Relaxed crystal structures

Fe3Rh (P-6m2), relaxed in r2SCAN:
{"group": "P-6m2", "cell": {"a": 2.628, "c": 8.511}, "sites": [["Rh", "1a", 0, 0, 0], ["Fe", "1b", 0, 0, 0.5], ["Fe", "2h", "1/3", "2/3", 0.2502]]}

Fe3Ir (P-6m2), relaxed in r2SCAN:
{"group": "P-6m2", "cell": {"a": 2.653, "c": 8.469}, "sites": [["Ir", "1a", 0, 0, 0], ["Fe", "1b", 0, 0, 0.5], ["Fe", "2h", "1/3", "2/3", 0.2513]]}

CoOs3 (P-6m2), relaxed in r2SCAN:
{"group": "P-6m2", "cell": {"a": 2.71, "c": 8.399}, "sites": [["Co", "1a", 0, 0, 0], ["Os", "1b", 0, 0, 0.5], ["Os", "2h", "1/3", "2/3", 0.2454]]}

Fe3Co (P-6m2), relaxed in r2SCAN:
{"group": "P-6m2", "cell": {"a": 2.5, "c": 8.708}, "sites": [["Co", "1a", 0, 0, 0], ["Fe", "1b", 0, 0, 0.5], ["Fe", "2h", "1/3", "2/3", 0.248]]}

Fe3Au (P4/mmm), relaxed in r2SCAN:
{"group": "P4/mmm", "cell": {"a": 3, "c": 5.979}, "sites": [["Fe", "1a", 0, 0, 0], ["Fe", "2h", 0.5, 0.5, 0.2186], ["Au", "1b", 0, 0, 0.5]]}
